Computed properties of Bi2Sn2O7 (C2/m)

This crystal was built from Bi2Si2O7 (C2/m; itself a constructed crystal) by replacing Si by Sn.

We optimised the atoms and lattice with plane-wave HSE06 in our DFT code, keeping the symmetry. For comparison we relaxed it with r2SCAN (our DFT code) and the machine-learned potential MACE-MPA-0.

Computing times, on virtual CPUs of a shared AMD EPYC server
Method | k-points | One run
HSE06 (our DFT code) | 5×5×6 | 71 s on 4 CPUs
HSE06 (VASP) | 3×3×3 | not given
r2SCAN (our DFT code) | 5×5×6 | 86 s on 1 CPU
r2SCAN+D3(BJ)-ATM (our DFT code) | 5×5×6 | 1.7 min on 4 CPUs
HLE17 (VASP) | 5×5×6 | not given
B3PW91 (VASP) | 3×3×3 | not given
MACE-MPA-0 | n/a | under 1 s on 1 CPU
One run is the wall time to compute the 11-atom cell from scratch, at fixed geometry with those k-points, plus any analysis of its bands, orbitals and charges, which differs between methods. Semilocal runs correct the energies, forces and stresses of HSE06 (VASP) for a coarse k-mesh, and a single run's time leaves them out.

The cell's proportions changed by 25% as it relaxed. Spin-orbit coupling is left out of the properties listed below, though the crystal holds Bi.

data_Bi2Sn2O7
_symmetry_space_group_name_H-M 'C2/m'
_symmetry_Int_Tables_number 12
_cell_length_a 6.779
_cell_length_b 10.031
_cell_length_c 5.719
_cell_angle_alpha 90
_cell_angle_beta 102.13
_cell_angle_gamma 90
loop_
_atom_site_label
_atom_site_fract_x
_atom_site_fract_y
_atom_site_fract_z
O1 0 0 0.5
O2 0.5556 0 0.2934
O3 0.2231 0.1653 0.1955
Sn1 0.2523 0 0.3892
Bi1 0 0.3098 0

Sn has 5 O at 1.94 to 2.24 Å; Bi has 6 O at 2.22 to 2.52 Å.

Band gap (eV): HSE06 gives 2.81, r2SCAN gives 2.05
Formation energy (eV/atom): HSE06 gives −1.275, r2SCAN gives −1.424, MACE-MPA-0 gives −1.508
Volume per atom (Å³): HSE06 gives 17.28, r2SCAN gives 17.35, MACE-MPA-0 gives 17.75
Harmonic-mean electron mass (m_e): r2SCAN gives 0.584
Harmonic-mean hole mass (m_e): r2SCAN gives 1.59
Highest TO phonon at Γ (cm⁻¹): MACE-MPA-0 gives 748

In HSE06 the gap is indirect.

At 0 K, PBEsol in our DFT code finds it unstable against strain.